Relaxed structures: Fm-3m TiN(100) on R-3m SnSb2Te4(0001)

9 cells of TiN(100) on 5 of SnSb2Te4(0001), with [001] along [1-210]; the film is strained by +2.4% and −1.5% in the plane and +0.1% along its normal. The learned potential PET-MAD placed the film on the substrate, for up to three pairs of terminations. DFT then relaxed up to 6 Å on each side of the interface, with the rest of the substrate held and the rest of the film rigid, and the same atoms of each slab alone.

The interface (54 N, 20 Sb, 10 Sn, 40 Te and 54 Ti atoms), relaxed in r2SCAN+rVV10:
178
Lattice="4.3329 0 0 -2.1665 18.7621 0 0 0 51.84" pbc="T T F"
Te 2.168 1.255 6.551
Te 0.002 5.007 6.551
Te 2.168 8.76 6.551
Te 0.002 12.512 6.551
Te 2.168 16.265 6.551
Sb 0.004 0.007 8.216
Sb 2.171 3.759 8.216
Sb 0.004 7.511 8.216
Sb 2.171 11.264 8.216
Sb 0.004 15.016 8.216
Te -0.002 2.504 10.199
Te 2.165 6.256 10.199
Te -0.002 10.009 10.199
Te 2.165 13.761 10.199
Te -0.002 17.514 10.199
Sn 2.167 1.251 12.072
Sn 0 5.003 12.072
Sn 2.167 8.756 12.072
Sn 0 12.508 12.072
Sn 2.167 16.261 12.072
Te 0 0 13.953
Te 2.167 3.752 13.953
Te 0 7.505 13.953
Te 2.167 11.257 13.953
Te 0 15.01 13.953
Sb 0 2.502 15.928
Sb 2.167 6.254 15.928
Sb 0 10.006 15.928
Sb 2.167 13.759 15.928
Sb 0 17.511 15.928
Te 2.167 1.251 17.586
Te 0 5.003 17.586
Te 2.167 8.756 17.586
Te 0 12.508 17.586
Te 2.167 16.261 17.586
Te 0 0 20.662
Te 2.167 3.752 20.662
Te 0 7.505 20.662
Te 2.167 11.257 20.662
Te 0 15.01 20.662
Sb 0 2.502 22.32
Sb 2.167 6.254 22.32
Sb 0 10.006 22.32
Sb 2.167 13.759 22.32
Sb 0 17.511 22.32
Te 2.167 1.251 24.295
Te 0 5.003 24.295
Te 2.167 8.756 24.295
Te 0 12.508 24.295
Te 2.167 16.261 24.295
Sn 0 0 26.176
Sn 2.167 3.752 26.176
Sn 0 7.505 26.176
Sn 2.167 11.257 26.176
Sn 0 15.01 26.176
Te 2.166 6.225 28.047
Te -0.002 2.493 28.105
Te -0.001 10.026 28.125
Te 2.166 13.721 28.144
Te -0.004 17.516 28.053
Sb 0.002 4.97 29.935
Sb 2.166 1.271 30.007
Sb 0.005 12.461 30.009
Sb 2.163 16.315 30.048
Sb 2.168 8.755 30.054
Te 2.162 3.745 31.659
Te -0.004 7.516 31.719
Te 2.166 11.127 31.726
Te 2.162 18.752 31.703
Te -0.008 15.212 31.774
N -0.011 1.741 34.695
N -0.011 5.872 34.702
Ti -0.011 7.969 34.741
N 2.156 7.976 34.681
N -0.011 10.069 34.684
N 2.155 12.168 34.729
N -0.011 14.206 34.742
N 2.156 16.308 34.684
N -0.011 18.405 34.68
Ti 2.155 18.405 34.743
Ti 2.155 1.733 34.81
Ti -0.011 3.808 34.824
N 2.155 3.809 34.757
Ti 2.156 5.884 34.812
Ti 2.155 10.076 34.764
Ti -0.011 12.147 34.827
Ti 2.156 14.23 34.825
Ti -0.011 16.299 34.75
Ti -0.011 1.706 36.831
N 2.155 1.716 36.79
N -0.011 3.807 36.802
Ti -0.011 5.908 36.834
N 2.155 5.898 36.791
N -0.011 7.978 36.777
Ti 2.155 7.988 36.813
Ti -0.011 10.041 36.819
N 2.155 10.059 36.779
N -0.011 12.143 36.8
Ti 2.155 12.136 36.843
Ti -0.011 14.244 36.843
N 2.155 14.234 36.798
N -0.011 16.319 36.776
Ti 2.156 16.334 36.818
Ti -0.011 18.385 36.811
N 2.156 18.399 36.777
Ti 2.155 3.808 36.85
N -0.011 1.722 38.938
Ti 2.155 1.723 38.895
Ti -0.011 3.807 38.901
N 2.155 3.807 38.949
N -0.011 5.892 38.94
Ti 2.156 5.891 38.896
Ti -0.011 7.976 38.891
N 2.155 7.977 38.932
N -0.011 10.061 38.934
Ti 2.155 10.063 38.892
Ti -0.011 12.145 38.9
N 2.156 12.146 38.945
N -0.011 14.23 38.945
Ti 2.156 14.231 38.899
Ti -0.01 16.313 38.892
N 2.156 16.315 38.934
N -0.012 18.4 38.931
Ti 2.155 18.4 38.89
Ti -0.012 1.723 41.037
N 2.157 1.722 41.007
N -0.009 3.807 41.007
Ti 2.154 3.808 41.037
Ti -0.012 5.892 41.037
N 2.157 5.891 41.007
N -0.009 7.976 41.007
Ti 2.155 7.977 41.037
Ti -0.012 10.062 41.037
N 2.157 10.061 41.007
N -0.009 12.145 41.007
Ti 2.155 12.146 41.037
Ti -0.012 14.231 41.037
N 2.157 14.23 41.007
N -0.009 16.315 41.007
Ti 2.154 16.316 41.037
Ti -0.012 18.401 41.037
N 2.157 18.4 41.007
N -0.009 1.72 43.135
Ti 2.156 1.721 43.114
Ti -0.01 3.805 43.114
N 2.158 3.805 43.135
N -0.009 5.89 43.135
Ti 2.156 5.89 43.114
Ti -0.01 7.975 43.114
N 2.158 7.975 43.135
N -0.009 10.059 43.135
Ti 2.156 10.059 43.114
Ti -0.01 12.144 43.114
N 2.158 12.144 43.135
N -0.009 14.229 43.135
Ti 2.156 14.229 43.114
Ti -0.01 16.313 43.114
N 2.158 16.313 43.135
N -0.009 18.398 43.135
Ti 2.156 18.398 43.114
Ti -0.008 1.72 45.112
Ti 2.159 3.805 45.112
Ti -0.008 5.889 45.112
Ti 2.159 7.974 45.112
Ti -0.008 10.059 45.112
Ti 2.159 12.144 45.112
Ti -0.008 14.228 45.112
Ti 2.159 16.313 45.112
Ti -0.008 18.398 45.112
N 2.159 1.722 45.291
N -0.007 3.807 45.291
N 2.159 5.891 45.291
N -0.007 7.976 45.291
N 2.159 10.061 45.291
N -0.007 12.145 45.291
N 2.159 14.23 45.291
N -0.007 16.315 45.291
N 2.159 18.4 45.291

The strained slab of Fm-3m TiN(100) alone (54 N and 54 Ti atoms), relaxed in r2SCAN+rVV10:
108
Lattice="4.3329 0 0 -2.1665 18.7621 0 0 0 24" pbc="T T F"
N -0.01 1.724 6.692
N 2.156 3.809 6.692
N -0.01 5.894 6.692
N 2.156 7.978 6.692
N -0.01 10.063 6.692
N 2.156 12.148 6.692
N -0.01 14.232 6.692
N 2.156 16.317 6.692
N -0.01 18.402 6.692
Ti 2.156 1.724 6.86
Ti -0.011 3.809 6.86
Ti 2.156 5.894 6.86
Ti -0.01 7.978 6.86
Ti 2.156 10.063 6.86
Ti -0.01 12.148 6.86
Ti 2.156 14.232 6.86
Ti -0.011 16.317 6.86
Ti 2.156 18.402 6.86
N 2.156 1.724 8.83
N -0.01 3.809 8.83
N 2.156 5.894 8.83
N -0.01 7.978 8.83
N 2.156 10.063 8.83
N -0.01 12.148 8.83
N 2.156 14.232 8.83
N -0.01 16.317 8.83
N 2.156 18.402 8.83
Ti -0.01 1.724 8.875
Ti 2.156 3.809 8.875
Ti -0.01 5.894 8.875
Ti 2.156 7.979 8.875
Ti -0.01 10.063 8.875
Ti 2.156 12.148 8.875
Ti -0.01 14.233 8.875
Ti 2.156 16.317 8.875
Ti -0.01 18.402 8.875
Ti 2.156 1.724 10.924
Ti -0.01 3.809 10.924
Ti 2.157 5.894 10.924
Ti -0.01 7.978 10.924
Ti 2.156 10.063 10.924
Ti -0.01 12.148 10.924
Ti 2.157 14.232 10.924
Ti -0.01 16.317 10.924
Ti 2.157 18.402 10.924
N -0.01 1.724 10.977
N 2.156 3.809 10.977
N -0.01 5.894 10.977
N 2.156 7.978 10.977
N -0.01 10.063 10.977
N 2.156 12.148 10.977
N -0.01 14.232 10.977
N 2.156 16.317 10.977
N -0.01 18.402 10.977
N 2.158 1.724 13.043
N -0.008 3.809 13.043
N 2.158 5.894 13.043
N -0.008 7.978 13.043
N 2.158 10.063 13.043
N -0.008 12.148 13.043
N 2.158 14.232 13.043
N -0.008 16.317 13.043
N 2.158 18.402 13.043
Ti -0.011 1.725 13.072
Ti 2.155 3.81 13.072
Ti -0.011 5.895 13.072
Ti 2.155 7.979 13.072
Ti -0.011 10.064 13.072
Ti 2.155 12.149 13.072
Ti -0.011 14.233 13.072
Ti 2.155 16.318 13.072
Ti -0.011 18.403 13.072
Ti 2.157 1.723 15.15
Ti -0.009 3.808 15.15
Ti 2.157 5.892 15.15
Ti -0.009 7.977 15.15
Ti 2.157 10.062 15.15
Ti -0.009 12.146 15.15
Ti 2.157 14.231 15.15
Ti -0.009 16.316 15.15
Ti 2.157 18.4 15.15
N -0.008 1.723 15.17
N 2.158 3.807 15.17
N -0.008 5.892 15.17
N 2.158 7.977 15.17
N -0.008 10.061 15.17
N 2.158 12.146 15.17
N -0.008 14.231 15.17
N 2.158 16.316 15.17
N -0.008 18.4 15.17
Ti -0.007 1.722 17.147
Ti 2.159 3.807 17.147
Ti -0.007 5.892 17.147
Ti 2.159 7.976 17.147
Ti -0.007 10.061 17.147
Ti 2.159 12.146 17.147
Ti -0.007 14.231 17.147
Ti 2.159 16.315 17.147
Ti -0.007 18.4 17.147
N 2.16 1.724 17.327
N -0.006 3.809 17.327
N 2.16 5.894 17.327
N -0.006 7.978 17.327
N 2.16 10.063 17.327
N -0.006 12.148 17.327
N 2.16 14.232 17.327
N -0.006 16.317 17.327
N 2.16 18.402 17.327
